Relaxed structures from a DFT study of Mn substituting for Al at the coincidence interface of Al3Sc(111) with O-terminated α-quartz SiO2(0001)

They can include metastable forms and reference structures, such as a clean host or a free molecule. Learned potentials proposed many of the starting structures, and made any amorphous part.

A periodic cell (Al80MnSc27, net moment 3.7 μB), relaxed in r2SCAN:
108
Lattice="12.2598 0 0 0 12.2598 0 0 0 12.2598" pbc="T T T"
Sc 0.171 4.242 0.02
Sc 8.277 4.242 0.021
Sc 0.136 0.158 0.056
Sc 4.224 0.157 0.056
Sc 8.312 0.158 0.056
Al 2.181 2.196 0.059
Al 6.268 2.196 0.059
Al 10.355 2.241 0.094
Sc 4.224 4.242 0.057
Al 10.354 6.244 0.094
Al 2.181 6.288 0.059
Al 6.268 6.289 0.059
Sc 0.137 8.328 0.056
Sc 4.224 8.328 0.056
Sc 8.312 8.328 0.056
Al 2.181 10.372 0.057
Al 6.268 10.373 0.057
Al 10.354 10.372 0.056
Al 2.175 0.163 2.099
Al 6.273 0.163 2.099
Al 10.354 0.153 2.098
Al 0.096 2.241 2.099
Al 4.224 2.197 2.099
Al 8.351 2.242 2.098
Al 2.176 4.242 2.099
Al 6.272 4.242 2.099
Mn 10.354 4.242 2.099
Al 0.097 6.243 2.099
Al 8.352 6.244 2.098
Al 4.224 6.288 2.098
Al 2.175 8.322 2.098
Al 6.273 8.322 2.098
Al 10.354 8.332 2.099
Al 0.138 10.372 2.098
Al 4.224 10.372 2.098
Al 8.311 10.372 2.098
Sc 0.136 0.157 4.141
Sc 4.224 0.157 4.141
Sc 8.312 0.157 4.141
Al 2.18 2.196 4.138
Al 6.268 2.196 4.138
Al 10.354 2.24 4.103
Sc 4.224 4.242 4.14
Al 10.353 6.244 4.103
Al 2.181 6.289 4.138
Al 6.268 6.289 4.138
Sc 0.136 8.327 4.14
Sc 4.224 8.328 4.141
Sc 8.312 8.328 4.141
Al 2.181 10.372 4.14
Al 6.268 10.373 4.14
Al 10.354 10.373 4.141
Sc 0.171 4.243 4.176
Sc 8.277 4.242 4.177
Al 2.181 0.154 6.185
Al 6.268 0.153 6.185
Al 10.354 0.163 6.18
Al 0.134 2.196 6.185
Al 4.224 2.197 6.186
Al 8.314 2.196 6.185
Al 2.187 4.242 6.191
Al 6.261 4.242 6.191
Al 10.354 4.242 6.181
Al 0.134 6.289 6.185
Al 4.224 6.287 6.187
Al 8.314 6.289 6.185
Al 2.18 8.331 6.185
Al 6.268 8.331 6.185
Al 10.354 8.322 6.18
Al 0.136 10.373 6.185
Al 4.224 10.372 6.185
Al 8.312 10.372 6.185
Sc 0.137 0.157 8.228
Sc 4.224 0.151 8.228
Sc 8.312 0.157 8.228
Al 2.183 2.197 8.228
Al 6.266 2.197 8.228
Al 10.354 2.197 8.228
Sc 0.136 4.242 8.229
Sc 4.224 4.242 8.228
Sc 8.313 4.242 8.228
Al 2.183 6.288 8.229
Al 6.266 6.288 8.229
Al 10.354 6.288 8.229
Sc 0.137 8.328 8.229
Sc 4.225 8.334 8.229
Sc 8.311 8.328 8.229
Al 2.18 10.372 8.228
Al 6.268 10.372 8.228
Al 10.354 10.372 8.228
Al 2.18 0.154 10.272
Al 6.268 0.153 10.272
Al 10.354 0.163 10.277
Al 0.135 2.196 10.272
Al 4.224 2.197 10.27
Al 8.315 2.196 10.271
Al 2.187 4.242 10.265
Al 6.261 4.243 10.266
Al 10.354 4.243 10.275
Al 0.135 6.289 10.272
Al 4.225 6.287 10.27
Al 8.314 6.289 10.272
Al 2.181 8.331 10.272
Al 6.268 8.331 10.272
Al 10.354 8.322 10.277
Al 0.136 10.373 10.272
Al 4.225 10.373 10.272
Al 8.313 10.372 10.272

A periodic cell (Al59MnO48Sc20Si20, net moment 3.6 μB), relaxed in r2SCAN with the first 24 atoms held:
148
Lattice="8.6688 5.0049 0 -8.6688 5.0049 0 -0.9895 0.6145 26.0755" pbc="T T T"
Si -1.861 3.516 21.544
Si -6.321 6.066 21.567
Si 2.376 6.011 21.687
Si -1.43 8.113 21.749
O 2.099 2.583 21.96
O -2.145 4.993 22.058
O 1.904 7.372 22.425
O -1.345 9.436 22.685
O -1.459 2.54 22.798
O 2.559 5.065 23.048
O -6.461 5.19 22.994
O -0.917 7.055 22.97
Al 2.22 3.282 23.623
Al -2.137 5.674 23.707
Al 2.312 8.431 23.849
Sc 6.624 5.895 24.072
Al -0.446 3.307 24.202
Sc 0.767 5.935 24.161
Al -0.732 8.459 24.285
Al -3.807 3.241 24.42
Al 3.835 5.717 24.376
Sc -4.898 5.806 24.434
Al -7.719 5.936 24.428
Al -3.647 8.241 24.405
Sc -1.074 3.604 0.398
Al 3.323 6.037 0.43
Sc 1.819 8.495 0.442
Al 0.346 1.073 0.512
Al 1.84 3.603 0.502
Al 0.367 6.051 0.502
Al -1.11 8.579 0.481
Al -3.96 3.553 0.645
Al -5.413 6.021 0.586
Al 6.18 6.032 0.579
Al -2.532 6.08 0.622
Sc 4.678 3.512 0.655
Al -1.067 1.896 2.868
Sc 1.816 1.892 2.884
Al -5.426 4.372 2.907
Al -2.504 4.366 2.91
Al 0.359 4.386 2.871
Al 3.236 4.394 2.907
Al 6.147 4.387 2.941
Al -3.963 6.87 2.945
Sc -1.068 6.903 2.886
Al 1.813 6.88 2.874
Sc 4.695 6.865 2.922
Al 0.37 9.402 2.871
Al -6.859 5.227 5.239
Al 0.375 7.728 5.237
Al -2.506 2.727 5.264
Al 0.366 2.733 5.256
Al 3.258 2.726 5.268
Sc -3.964 5.205 5.277
Al -1.07 5.228 5.261
Sc 1.818 5.235 5.271
Al 4.7 5.22 5.298
Sc 7.592 5.233 5.252
Al -2.523 7.719 5.274
Al 3.271 7.71 5.285
Al 0.336 1.037 7.618
Sc -1.079 3.568 7.633
Al 1.797 3.581 7.621
Al -5.418 6.043 7.598
Al -2.555 6.029 7.63
Al 6.125 6.06 7.635
Al -1.075 8.554 7.575
Sc 1.811 8.563 7.569
Al -3.968 3.542 7.665
Sc 4.675 3.548 7.669
Al 0.401 6.064 7.674
Al 3.206 6.06 7.767
Sc 1.822 1.933 9.888
Al 6.277 4.433 9.914
Sc -1.125 6.873 9.913
Al -1.041 1.881 9.995
Al -5.493 4.308 9.954
Al -3.989 6.817 9.995
Al 0.377 9.333 9.951
Al 0.397 4.473 10.071
Sc 4.751 6.905 10.051
Al -2.444 4.322 10.177
Al 3.221 4.47 10.23
Mn 1.747 6.846 10.21
Al -7.061 5.399 12.082
Al 5.178 4.956 12.25
Al -2.507 7.589 12.171
Sc -4.213 4.884 12.445
Al 2.441 7.923 12.43
Al 2.256 2.994 12.458
Al 0.009 6.723 12.484
Sc -0.914 1.98 12.851
O 0.672 3.332 13.297
O -8.508 5.328 13.37
O -3.368 6.515 13.393
O -4.731 3.049 13.5
O 5.804 6.214 13.519
O 1.059 7.892 13.718
O -0.447 5.634 13.791
O 3.221 3.107 13.937
Si 4.65 6.935 14.445
Si 0.161 4.349 14.467
Si -4.343 7.145 14.541
Si 0.385 9.165 14.503
O 3.588 5.825 14.955
O -0.992 3.313 15.073
O -5.009 5.778 15.143
O -1.007 8.646 15.117
O 1.231 4.73 15.605
O -3.375 2.649 15.738
O -7.42 4.856 15.684
O -3.46 7.849 15.681
Si 2.574 5.428 16.167
Si -6.06 5.46 16.328
Si -2.064 8.333 16.298
Si -1.993 3.187 16.368
O 2.219 6.818 16.93
O -2.168 4.647 17.007
O 6.306 4.706 17.075
O -5.442 4.296 17.244
O 3.216 4.365 17.203
O -6.276 6.809 17.197
O -1.493 7.196 17.294
O -1.435 2.129 17.456
Si 2.801 7.923 17.959
Si 2.808 3.086 18.116
Si -1.68 5.783 18.059
Si 7.005 5.679 18.152
O 4.137 7.347 18.641
O -0.249 10.03 18.558
O -0.251 5.362 18.663
O 1.526 3.465 19.01
O -4.602 7.758 19.077
O 1.679 8.252 19.065
O -2.794 5.887 19.219
O 6.047 5.784 19.456
Si 0.58 9.243 19.702
Si 0.459 4.403 19.761
Si 4.854 6.761 19.956
Si -3.77 6.816 20.113
O -0.65 3.472 20.457
O -0.394 8.26 20.532
O -7.394 5.39 20.579
O -3.197 2.932 20.839
O 1.171 5.386 20.834
O 3.744 5.984 20.843
O -4.825 5.896 20.937
O -2.87 7.735 21.115

A periodic cell (Al59MnO48Sc20Si20, net moment 3.7 μB), relaxed in r2SCAN with the first 24 atoms held:
148
Lattice="8.6688 5.0049 0 -8.6688 5.0049 0 -0.9895 0.6145 26.0755" pbc="T T T"
Si -1.861 3.516 21.544
Si -6.321 6.066 21.567
Si 2.376 6.011 21.687
Si -1.43 8.113 21.749
O 2.099 2.583 21.96
O -2.145 4.993 22.058
O 1.904 7.372 22.425
O -1.345 9.436 22.685
O -1.459 2.54 22.798
O 2.559 5.065 23.048
O -6.461 5.19 22.994
O -0.917 7.055 22.97
Al 2.22 3.282 23.623
Al -2.137 5.674 23.707
Al 2.312 8.431 23.849
Sc 6.624 5.895 24.072
Al -0.446 3.307 24.202
Sc 0.767 5.935 24.161
Al -0.732 8.459 24.285
Al -3.807 3.241 24.42
Al 3.835 5.717 24.376
Sc -4.898 5.806 24.434
Al -7.719 5.936 24.428
Al -3.647 8.241 24.405
Sc -1.085 3.597 0.399
Al 3.312 6.03 0.429
Sc 1.808 8.487 0.446
Al 0.335 1.064 0.514
Al 1.828 3.593 0.503
Al 0.354 6.043 0.501
Al -1.12 8.572 0.482
Al -3.974 3.543 0.639
Al -5.421 6.012 0.588
Al 6.171 6.025 0.578
Al -2.545 6.072 0.624
Sc 4.666 3.505 0.652
Al -1.087 1.88 2.875
Sc 1.796 1.876 2.886
Al -2.526 4.349 2.908
Al -5.446 4.356 2.905
Al 0.338 4.371 2.87
Al 3.215 4.382 2.903
Al 6.133 4.376 2.938
Al -3.982 6.857 2.943
Sc -1.088 6.891 2.888
Al 1.792 6.87 2.88
Sc 4.676 6.852 2.916
Al 0.351 9.386 2.877
Al -6.889 5.195 5.248
Al -2.543 2.694 5.276
Al 0.336 2.704 5.259
Al 3.224 2.697 5.258
Sc -3.991 5.186 5.269
Al -1.101 5.194 5.256
Sc 1.787 5.209 5.266
Al 4.677 5.205 5.286
Sc 7.564 5.206 5.264
Al -2.538 7.694 5.279
Al 0.345 7.708 5.251
Al 3.234 7.695 5.277
Al 0.301 1.002 7.624
Al -4.002 3.525 7.646
Sc -1.117 3.526 7.643
Sc 4.632 3.509 7.622
Al 1.765 3.558 7.632
Al -5.456 6.018 7.591
Al -2.581 6.004 7.624
Al 0.326 6.028 7.611
Sc 1.777 8.512 7.626
Al 3.228 6.024 7.67
Al 6.088 5.999 7.688
Al -1.135 8.548 7.651
Sc 1.77 1.904 9.886
Sc -1.086 6.789 9.923
Al -1.171 1.739 9.992
Mn 6.135 4.331 9.969
Al -5.5 4.383 9.953
Al -3.974 6.822 9.953
Sc 4.608 6.953 10.027
Al 0.259 9.35 9.996
Al 0.333 4.355 10.097
Al -2.473 4.289 10.195
Al 3.297 4.381 10.199
Al 1.738 6.781 10.184
Al -7.065 5.406 12.091
Al -2.496 7.682 12.086
Al 5.364 5.157 12.165
Al 2.243 3.014 12.431
Sc -4.195 4.929 12.445
Al 2.47 7.979 12.434
Al -0.072 6.742 12.566
Sc -0.853 2.023 12.828
O 0.688 3.395 13.3
O -3.367 6.624 13.317
O -8.48 5.352 13.4
O -4.715 3.071 13.513
O 5.874 6.276 13.561
O 1.061 7.885 13.695
O 3.244 3.175 13.883
O -0.481 5.654 13.878
Si 0.181 4.368 14.507
Si 4.687 6.97 14.46
Si -4.329 7.213 14.498
Si 0.418 9.174 14.507
O 3.641 5.845 14.968
O -0.933 3.305 15.123
O -4.975 5.832 15.103
O -0.964 8.647 15.131
O 1.277 4.759 15.613
O -3.439 7.902 15.641
O -7.354 4.839 15.676
O -3.356 2.698 15.752
Si 2.616 5.463 16.174
Si -6.008 5.49 16.305
Si -2.051 8.364 16.292
Si -1.97 3.213 16.39
O 2.253 6.866 16.909
O -2.147 4.684 17
O 6.32 4.749 17.05
O -5.389 4.342 17.244
O 3.241 4.404 17.226
O -6.248 6.845 17.161
O -1.513 7.233 17.311
O -1.439 2.164 17.498
Si 2.826 7.968 17.948
Si 2.816 3.109 18.111
Si -1.678 5.812 18.065
Si 7.002 5.699 18.158
O 4.145 7.373 18.645
O -0.257 10.042 18.562
O -0.248 5.39 18.669
O 1.518 3.475 18.99
O 1.687 8.287 19.04
O -4.608 7.765 19.083
O -2.796 5.894 19.222
O 6.034 5.777 19.456
Si 0.579 9.251 19.7
Si 0.456 4.411 19.755
Si 4.851 6.766 19.956
Si -3.773 6.822 20.115
O -0.653 3.479 20.45
O -0.389 8.261 20.531
O -7.398 5.396 20.581
O -3.197 2.929 20.845
O 1.172 5.384 20.835
O 3.739 5.987 20.837
O -4.825 5.896 20.936
O -2.871 7.74 21.117

A periodic cell (Al59MnO48Sc20Si20, net moment 3.8 μB), relaxed in r2SCAN with the first 24 atoms held:
148
Lattice="8.6688 5.0049 0 -8.6688 5.0049 0 -0.9895 0.6145 26.0755" pbc="T T T"
Si -1.861 3.516 21.544
Si -6.321 6.066 21.567
Si 2.376 6.011 21.687
Si -1.43 8.113 21.749
O 2.099 2.583 21.96
O -2.145 4.993 22.058
O 1.904 7.372 22.425
O -1.345 9.436 22.685
O -1.459 2.54 22.798
O 2.559 5.065 23.048
O -6.461 5.19 22.994
O -0.917 7.055 22.97
Al 2.22 3.282 23.623
Al -2.137 5.674 23.707
Al 2.312 8.431 23.849
Sc 6.624 5.895 24.072
Al -0.446 3.307 24.202
Sc 0.767 5.935 24.161
Al -0.732 8.459 24.285
Al -3.807 3.241 24.42
Al 3.835 5.717 24.376
Sc -4.898 5.806 24.434
Al -7.719 5.936 24.428
Al -3.647 8.241 24.405
Sc -1.088 3.606 0.395
Al 3.309 6.038 0.429
Sc 1.805 8.495 0.445
Al 0.334 1.074 0.513
Al 1.825 3.602 0.505
Al 0.351 6.051 0.499
Al -1.123 8.58 0.481
Al -3.976 3.551 0.64
Al -5.425 6.021 0.589
Al 6.168 6.032 0.579
Al -2.551 6.078 0.626
Sc 4.663 3.512 0.654
Al -1.091 1.899 2.868
Sc 1.794 1.891 2.892
Al -5.45 4.371 2.909
Al -2.533 4.365 2.909
Al 0.333 4.387 2.866
Al 3.212 4.393 2.906
Al 6.126 4.39 2.936
Al -3.988 6.87 2.949
Sc -1.095 6.905 2.884
Al 1.789 6.883 2.875
Sc 4.67 6.865 2.915
Al 0.347 9.402 2.873
Al 0.33 2.734 5.249
Al -1.113 5.224 5.249
Al 0.339 7.732 5.228
Al -2.556 2.724 5.268
Al 3.219 2.718 5.282
Al -6.89 5.227 5.253
Sc -4.004 5.205 5.289
Sc 1.78 5.234 5.267
Al 4.67 5.216 5.287
Sc 7.562 5.239 5.252
Al -2.56 7.721 5.276
Al 3.235 7.712 5.279
Al 0.305 1.046 7.614
Sc -1.125 3.57 7.612
Al 1.764 3.588 7.623
Al -2.595 6.037 7.634
Al 0.32 6.055 7.619
Al 6.086 6.066 7.63
Sc 1.754 8.535 7.58
Al -1.119 8.556 7.574
Sc 4.636 3.544 7.676
Al -4.039 3.567 7.726
Al -5.461 6.007 7.664
Al 3.224 6.061 7.673
Sc 1.752 1.988 9.903
Al 6.252 4.435 9.91
Sc -1.132 6.879 9.907
Al 0.346 9.41 9.94
Al -1.109 1.888 9.982
Al -4.043 6.726 10.003
Sc 4.667 6.881 10.047
Mn -5.597 4.326 10.111
Al -2.523 4.32 10.13
Al 0.31 4.429 10.079
Al 1.738 6.857 10.102
Al 3.204 4.425 10.221
Al -6.987 5.441 12.064
Al -2.551 7.669 12.124
Al 5.175 5.05 12.241
Al 2.565 7.939 12.375
Al 2.256 3.034 12.472
Sc -4.085 4.864 12.498
Al -0.069 6.758 12.512
Sc -0.852 1.98 12.814
O 0.671 3.383 13.301
O -8.434 5.322 13.346
O -3.347 6.574 13.371
O -4.694 3.067 13.554
O 5.868 6.241 13.553
O 1.114 7.888 13.603
O -0.463 5.669 13.829
O 3.211 3.1 13.962
Si 0.165 4.38 14.488
Si 4.704 6.942 14.477
Si -4.31 7.176 14.541
Si 0.463 9.148 14.46
O 3.643 5.823 14.97
O -0.959 3.338 15.115
O -0.91 8.607 15.099
O -4.916 5.79 15.168
O -7.319 4.815 15.635
O 1.26 4.769 15.598
O -3.407 7.906 15.648
O -3.344 2.658 15.779
Si 2.606 5.448 16.169
Si -6 5.466 16.322
Si -2.003 8.359 16.27
Si -1.967 3.214 16.401
O 2.249 6.85 16.908
O -2.161 4.683 17.013
O 6.381 4.757 17.01
O 3.226 4.382 17.215
O -6.262 6.825 17.167
O -5.408 4.324 17.283
O -1.48 7.23 17.302
O -1.408 2.172 17.505
Si 2.818 7.938 17.963
Si 2.807 3.092 18.11
Si 7.029 5.699 18.147
Si -1.67 5.815 18.065
O 4.142 7.341 18.646
O -0.234 10.037 18.56
O -0.243 5.381 18.665
O 1.515 3.462 18.993
O -4.612 7.761 19.079
O 1.682 8.249 19.061
O -2.784 5.912 19.224
O 6.042 5.762 19.435
Si 0.585 9.239 19.703
Si 0.459 4.406 19.756
Si 4.86 6.746 19.954
Si -3.773 6.826 20.117
O -0.65 3.479 20.455
O -0.396 8.258 20.528
O -7.391 5.384 20.582
O -3.186 2.917 20.834
O 1.177 5.383 20.83
O 3.747 5.978 20.846
O -4.824 5.898 20.937
O -2.876 7.745 21.122

A periodic cell (Al59MnO48Sc20Si20, net moment 3.4 μB), relaxed in r2SCAN with the first 24 atoms held:
148
Lattice="8.6688 5.0049 0 -8.6688 5.0049 0 -0.9895 0.6145 26.0755" pbc="T T T"
Si -1.861 3.516 21.544
Si -6.321 6.066 21.567
Si 2.376 6.011 21.687
Si -1.43 8.113 21.749
O 2.099 2.583 21.96
O -2.145 4.993 22.058
O 1.904 7.372 22.425
O -1.345 9.436 22.685
O -1.459 2.54 22.798
O 2.559 5.065 23.048
O -6.461 5.19 22.994
O -0.917 7.055 22.97
Al 2.22 3.282 23.623
Al -2.137 5.674 23.707
Al 2.312 8.431 23.849
Sc 6.624 5.895 24.072
Al -0.446 3.307 24.202
Sc 0.767 5.935 24.161
Al -0.732 8.459 24.285
Al -3.807 3.241 24.42
Al 3.835 5.717 24.376
Sc -4.898 5.806 24.434
Al -7.719 5.936 24.428
Al -3.647 8.241 24.405
Sc -1.075 3.599 0.397
Al 3.324 6.031 0.429
Sc 1.819 8.488 0.444
Al 0.347 1.067 0.513
Al 1.841 3.594 0.502
Al 0.366 6.042 0.501
Al -1.11 8.574 0.48
Al -3.961 3.548 0.642
Al -5.413 6.016 0.587
Al 6.182 6.026 0.576
Al -2.534 6.074 0.621
Sc 4.678 3.507 0.654
Al -1.065 1.884 2.868
Sc 1.816 1.878 2.89
Al -5.426 4.359 2.909
Al -2.507 4.355 2.906
Al 0.361 4.376 2.869
Al 3.236 4.383 2.906
Al 6.151 4.378 2.936
Al -3.962 6.86 2.944
Sc -1.069 6.894 2.88
Al 1.814 6.871 2.877
Sc 4.698 6.854 2.915
Al 0.374 9.387 2.871
Sc 7.6 5.216 5.242
Al 0.379 7.713 5.234
Al -2.51 2.703 5.266
Al 0.372 2.708 5.262
Al 3.26 2.709 5.264
Al -6.86 5.206 5.252
Sc -3.963 5.188 5.276
Al -1.071 5.21 5.251
Sc 1.816 5.214 5.267
Al 4.711 5.209 5.293
Al -2.518 7.703 5.273
Al 3.266 7.697 5.277
Al 0.315 1.029 7.648
Sc -1.079 3.556 7.62
Al 1.801 3.565 7.625
Al -5.42 6.022 7.585
Al -2.549 6.014 7.629
Al 0.357 6.031 7.622
Al -1.072 8.535 7.567
Sc 1.813 8.513 7.616
Al -3.963 3.528 7.663
Sc 4.681 3.529 7.668
Al 3.262 6.03 7.666
Al 6.152 6.06 7.657
Sc 1.878 1.922 9.882
Al -5.457 4.362 9.945
Al 6.308 4.476 9.874
Sc -1.09 6.867 9.91
Al 0.338 9.417 9.936
Mn -1.057 1.839 9.997
Al -3.948 6.774 9.971
Sc 4.644 6.896 10.034
Al 0.348 4.342 10.099
Al -2.422 4.253 10.221
Al 3.279 4.398 10.241
Al 1.747 6.787 10.184
Al -7.114 5.428 12.078
Al -2.553 7.654 12.127
Al 5.284 5.069 12.207
Sc -4.235 4.928 12.442
Al 2.427 8 12.432
Al 2.244 3.004 12.461
Al -0.091 6.768 12.557
Sc -0.931 2.029 12.811
O 0.665 3.376 13.291
O -8.524 5.368 13.388
O -3.378 6.57 13.366
O -4.755 3.068 13.505
O 5.825 6.269 13.547
O 1.027 7.906 13.695
O -0.481 5.651 13.844
O 3.215 3.136 13.934
Si 0.159 4.361 14.488
Si 4.648 6.968 14.453
Si -4.346 7.176 14.533
Si 0.376 9.194 14.501
O 3.602 5.843 14.961
O -0.976 3.322 15.105
O -5 5.797 15.125
O -1.003 8.654 15.125
O 1.245 4.748 15.607
O -3.386 2.694 15.744
O -7.399 4.852 15.675
O -3.459 7.866 15.678
Si 2.586 5.447 16.171
Si -6.046 5.475 16.317
Si -2.066 8.349 16.301
Si -1.998 3.209 16.38
O 2.227 6.84 16.924
O -2.171 4.671 17.012
O 6.303 4.727 17.07
O -5.431 4.319 17.248
O 3.221 4.385 17.213
O -6.267 6.829 17.177
O -1.499 7.218 17.306
O -1.453 2.149 17.474
Si 2.805 7.944 17.956
Si 2.809 3.097 18.113
Si -1.679 5.801 18.066
Si 6.997 5.693 18.156
O 4.135 7.362 18.646
O -0.256 10.043 18.56
O -0.25 5.374 18.665
O 1.521 3.468 19.003
O -4.607 7.762 19.078
O 1.676 8.268 19.055
O -2.791 5.897 19.228
O 6.038 5.784 19.46
Si 0.575 9.251 19.7
Si 0.457 4.407 19.758
Si 4.85 6.767 19.957
Si -3.773 6.823 20.116
O -0.653 3.475 20.454
O -0.396 8.263 20.529
O -7.397 5.394 20.581
O -3.199 2.933 20.844
O 1.171 5.385 20.836
O 3.741 5.986 20.841
O -4.825 5.897 20.937
O -2.874 7.741 21.121

A periodic cell (Al59MnO48Sc20Si20, net moment 4.2 μB), relaxed in r2SCAN with the first 24 atoms held:
148
Lattice="8.6688 5.0049 0 -8.6688 5.0049 0 -0.9895 0.6145 26.0755" pbc="T T T"
Si -1.861 3.516 21.544
Si -6.321 6.066 21.567
Si 2.376 6.011 21.687
Si -1.43 8.113 21.749
O 2.099 2.583 21.96
O -2.145 4.993 22.058
O 1.904 7.372 22.425
O -1.345 9.436 22.685
O -1.459 2.54 22.798
O 2.559 5.065 23.048
O -6.461 5.19 22.994
O -0.917 7.055 22.97
Al 2.22 3.282 23.623
Al -2.137 5.674 23.707
Al 2.312 8.431 23.849
Sc 6.624 5.895 24.072
Al -0.446 3.307 24.202
Sc 0.767 5.935 24.161
Al -0.732 8.459 24.285
Al -3.807 3.241 24.42
Al 3.835 5.717 24.376
Sc -4.898 5.806 24.434
Al -7.719 5.936 24.428
Al -3.647 8.241 24.405
Sc -1.088 3.603 0.393
Al 3.309 6.036 0.424
Sc 1.805 8.493 0.442
Al 0.332 1.071 0.508
Al 1.824 3.601 0.5
Al 0.35 6.049 0.497
Al -1.124 8.578 0.477
Al -3.977 3.549 0.635
Sc 4.661 3.51 0.65
Al -5.425 6.019 0.583
Al 6.168 6.03 0.574
Al -2.549 6.077 0.622
Al -1.094 1.891 2.86
Sc 1.79 1.888 2.88
Al -5.453 4.367 2.899
Al -2.534 4.361 2.899
Al 0.332 4.382 2.86
Al 3.208 4.39 2.897
Al 6.125 4.385 2.93
Al -3.99 6.866 2.939
Sc -1.096 6.901 2.88
Al 1.785 6.879 2.868
Sc 4.668 6.861 2.905
Al 0.346 9.397 2.865
Al -2.553 2.715 5.249
Al 0.329 2.722 5.243
Al -6.896 5.216 5.234
Al -1.114 5.217 5.242
Sc 7.559 5.226 5.245
Al 0.339 7.725 5.228
Al 3.218 2.717 5.263
Sc -4.003 5.203 5.267
Sc 1.772 5.224 5.256
Al 4.664 5.212 5.275
Al -2.559 7.714 5.267
Al 3.227 7.706 5.262
Al 0.292 1.031 7.615
Al -4.018 3.541 7.64
Sc -1.129 3.553 7.594
Al 1.751 3.571 7.629
Al -5.467 6.036 7.593
Al -2.6 6.024 7.629
Al 0.318 6.047 7.618
Al 3.202 6.046 7.65
Al 6.085 6.05 7.617
Al -1.125 8.547 7.576
Sc 1.764 8.546 7.582
Sc 4.629 3.542 7.655
Sc 1.769 1.903 9.91
Al 6.203 4.42 9.915
Sc -1.14 6.869 9.926
Al -1.124 1.876 9.982
Al -5.504 4.321 9.985
Al -4.015 6.79 9.981
Sc 4.635 6.887 9.998
Al 0.308 9.376 9.966
Al -2.503 4.318 10.106
Al 0.312 4.393 10.057
Al 1.701 6.831 10.056
Al 3.185 4.404 10.212
Al -6.987 5.305 12.113
Al -2.591 7.708 12.141
Al 5.134 5.133 12.246
Mn 2.652 7.727 12.346
Al 2.243 2.958 12.476
Sc -4.128 4.864 12.484
Al -0.115 6.793 12.592
Sc -0.837 1.912 12.843
O 0.656 3.331 13.294
O -8.417 5.284 13.39
O -3.39 6.588 13.364
O -4.488 3.18 13.632
O 5.92 6.218 13.593
O 1.01 7.816 13.693
O -0.551 5.582 13.788
O 3.193 3.113 13.957
Si 0.153 4.347 14.474
Si 4.777 6.972 14.517
Si 0.439 9.107 14.516
Si -4.341 7.18 14.552
O 3.653 5.874 14.945
O -0.913 3.289 15.168
O -4.948 5.806 15.187
O -0.971 8.665 15.15
O 1.268 4.816 15.53
O -7.327 4.773 15.681
O -3.443 7.919 15.658
O -3.279 2.561 15.882
Si 2.615 5.463 16.134
Si -6.011 5.448 16.348
Si -2.054 8.373 16.309
Si -1.912 3.173 16.459
O 2.261 6.842 16.919
O -2.135 4.649 17.042
O 6.327 4.75 17.088
O 3.206 4.362 17.168
O -6.287 6.803 17.198
O -5.387 4.313 17.3
O -1.516 7.22 17.307
O -1.34 2.149 17.573
Si 2.844 7.921 17.973
Si 2.8 3.094 18.099
Si -1.676 5.808 18.076
Si 7.044 5.677 18.195
O 4.168 7.312 18.649
O -0.226 9.977 18.564
O -0.243 5.403 18.683
O 1.521 3.484 18.994
O -4.611 7.771 19.068
O 1.72 8.227 19.089
O -2.796 5.903 19.23
O 6.079 5.762 19.5
Si 0.607 9.21 19.715
Si 0.457 4.414 19.759
Si 4.873 6.74 19.973
Si -3.777 6.835 20.11
O -0.651 3.481 20.454
O -0.375 8.236 20.546
O -7.388 5.377 20.584
O -3.197 2.926 20.849
O 1.172 5.382 20.843
O -4.824 5.909 20.937
O 3.751 5.973 20.856
O -2.874 7.753 21.113
